Relaxed surfaces of Pt7Ga2Ag9 (P3m1)

Miller indices refer to the conventional cell with roughly a = 5.7 Å, c = 11.0 Å. A slab's termination, or an adsorbate's site, needn't be the most stable one. Unless it was free, the lattice is the bulk crystal's, which may come from another functional.

A (0001) slab (9 Ag, 2 Ga and 7 Pt atoms), relaxed in RPBE with the first 10 atoms held:
18
Lattice="5.7624 0 0 -2.8812 4.9904 0 0 0 23.1604" pbc="T T F"
Ag 0 0 5.873
Pt 2.881 0.003 5.968
Pt 1.443 2.494 5.968
Pt 4.32 2.494 5.968
Ga 2.881 1.663 7.889
Ga 0 3.327 7.875
Ag 0 0 9.646
Pt -1.433 2.5 9.856
Pt 1.433 2.5 9.856
Pt 0 4.981 9.856
Ag 1.441 0.832 12.235
Ag 4.322 0.832 12.235
Pt 0 3.327 12.203
Ag 2.881 3.327 12.235
Ag 0 1.671 14.629
Ag -1.434 4.155 14.629
Ag 1.434 4.155 14.629
Ag 2.881 1.663 14.775

A (0001) slab with O added as an adsorbate (9 Ag, 2 Ga, 1 O and 7 Pt atoms), relaxed in RPBE with the first 12 atoms held:
19
Lattice="5.7624 0 0 -2.8812 4.9904 0 0 0 23.1604" pbc="T T F"
Ag 2.881 1.663 5.883
Ag 0 1.671 6.022
Ag -1.434 4.155 6.022
Ag 1.434 4.155 6.022
Ag 1.438 0.83 8.418
Ag 4.325 0.83 8.418
Pt 0 3.327 8.446
Ag 2.881 3.33 8.418
Pt -1.433 2.5 10.805
Pt 1.433 2.5 10.805
Pt 0 4.981 10.805
Ag 0 0 11.014
Ga 2.88 1.664 12.713
Ga 0.001 3.326 12.769
Ag 5.761 0.001 14.661
Pt 2.88 0.085 14.753
Pt 1.512 2.454 14.755
Pt 4.248 2.454 14.753
O -0.003 3.328 15.842

A (0001) slab with O added as an adsorbate (9 Ag, 2 Ga, 1 O and 7 Pt atoms), relaxed in RPBE with the first 10 atoms held:
19
Lattice="5.7624 0 0 -2.8812 4.9904 0 0 0 23.1604" pbc="T T F"
Ag 0 0 5.873
Pt 2.881 0.003 5.968
Pt 1.443 2.494 5.968
Pt 4.32 2.494 5.968
Ga 2.881 1.663 7.889
Ga 0 3.327 7.875
Ag 0 0 9.646
Pt -1.433 2.5 9.856
Pt 1.433 2.5 9.856
Pt 0 4.981 9.856
Ag 1.436 0.829 12.202
Ag 4.326 0.829 12.202
Ag 2.881 3.332 12.202
Pt 0 3.327 12.251
Ag 0 1.71 14.629
Ag 2.881 1.663 14.618
Ag -1.4 4.135 14.629
Ag 1.4 4.135 14.629
O 0 0 15.936

A (0001) slab with OH added as an adsorbate (9 Ag, 2 Ga, 1 H, 1 O and 7 Pt atoms), relaxed in RPBE with the first 10 atoms held:
20
Lattice="5.7624 0 0 -2.8812 4.9904 0 0 0 23.1604" pbc="T T F"
Ag 0 0 5.873
Pt 2.881 0.003 5.968
Pt 1.443 2.494 5.968
Pt 4.32 2.494 5.968
Ga 2.881 1.663 7.889
Ga 0 3.327 7.875
Ag 0 0 9.646
Pt -1.433 2.5 9.856
Pt 1.433 2.5 9.856
Pt 0 4.981 9.856
Ag 1.432 0.824 12.212
Ag 4.331 0.824 12.212
Ag 2.881 3.335 12.213
Pt 0 3.325 12.26
Ag 0 1.708 14.639
Ag 2.881 1.659 14.598
Ag -1.398 4.13 14.639
Ag 1.399 4.131 14.639
O 2.88 4.987 16.222
H 2.873 4.986 17.193

A (0001) slab with OH added as an adsorbate (9 Ag, 2 Ga, 1 H, 1 O and 7 Pt atoms), relaxed in RPBE with the first 10 atoms held:
20
Lattice="5.7624 0 0 -2.8812 4.9904 0 0 0 23.1604" pbc="T T F"
Ag 0 0 5.873
Pt 2.881 0.003 5.968
Pt 1.443 2.494 5.968
Pt 4.32 2.494 5.968
Ga 2.881 1.663 7.889
Ga 0 3.327 7.875
Ag 0 0 9.646
Pt -1.433 2.5 9.856
Pt 1.433 2.5 9.856
Pt 0 4.981 9.856
Ag 1.433 0.828 12.225
Ag 4.313 0.838 12.236
Pt -0.011 3.321 12.206
Ag 2.881 3.318 12.236
Ag -0.005 1.716 14.619
Ag -1.399 4.131 14.62
Ag 1.456 4.169 14.56
Ag 2.935 1.696 14.79
O 1.375 0.797 16.28
H 1.353 0.784 17.251

A (0001) slab with OH added as an adsorbate (9 Ag, 2 Ga, 1 H, 1 O and 7 Pt atoms), relaxed in RPBE with the first 10 atoms held:
20
Lattice="5.7624 0 0 -2.8812 4.9904 0 0 0 23.1604" pbc="T T F"
Ag 0 0 5.873
Pt 2.881 0.003 5.968
Pt 1.443 2.494 5.968
Pt 4.32 2.494 5.968
Ga 2.881 1.663 7.889
Ga 0 3.327 7.875
Ag 0 0 9.646
Pt -1.433 2.5 9.856
Pt 1.433 2.5 9.856
Pt 0 4.981 9.856
Ag 1.433 0.827 12.236
Ag 4.329 0.827 12.236
Pt 0 3.327 12.189
Ag 2.881 3.336 12.236
Ag 0 1.641 14.643
Ag -1.46 4.17 14.644
Ag 1.46 4.17 14.643
Ag 2.881 1.664 14.653
O -0.001 3.328 16.296
H -0.006 3.33 17.268
